Relaxed surfaces of CrN3Re4 (P-6m2)

Miller indices refer to the conventional cell with roughly a = 2.8 Å, c = 12.4 Å. A slab's termination, or an adsorbate's site, needn't be the most stable one. Unless it was free, the lattice is the bulk crystal's, which may come from another functional.

A (0001) slab (2 Cr, 6 N and 8 Re atoms), relaxed in r2SCAN:
16
Lattice="2.8099 0 0 0 4.8668 0 0 0 26.9119" pbc="T T F"
N 0 0.074 7.573
Re 1.405 4.031 8.635
Re 0 1.643 8.71
Re 0 4.855 10.749
Re 1.405 2.416 10.794
N 1.405 4.043 12.147
N 0 1.606 12.242
Cr 0 4.857 13.442
Cr 1.405 2.424 13.47
N 1.405 4.039 14.67
N 0 1.61 14.765
Re 0 4.85 16.118
Re 1.405 2.422 16.163
Re 1.405 4.076 18.202
Re 0 1.598 18.277
N 1.405 2.508 19.339

A (0001) slab (1 Cr, 3 N and 4 Re atoms), relaxed in r2SCAN with the first 4 atoms held:
8
Lattice="2.8099 0 0 -1.4049 2.4334 0 0 0 25.4854" pbc="T T F"
Re 0 0 10.776
N 0 1.622 12.201
Cr 0 0 13.456
N 0 1.622 14.711
N 0 0 7.476
Re 0 1.622 8.609
Re 0 0 16.134
Re 0 1.622 18.173
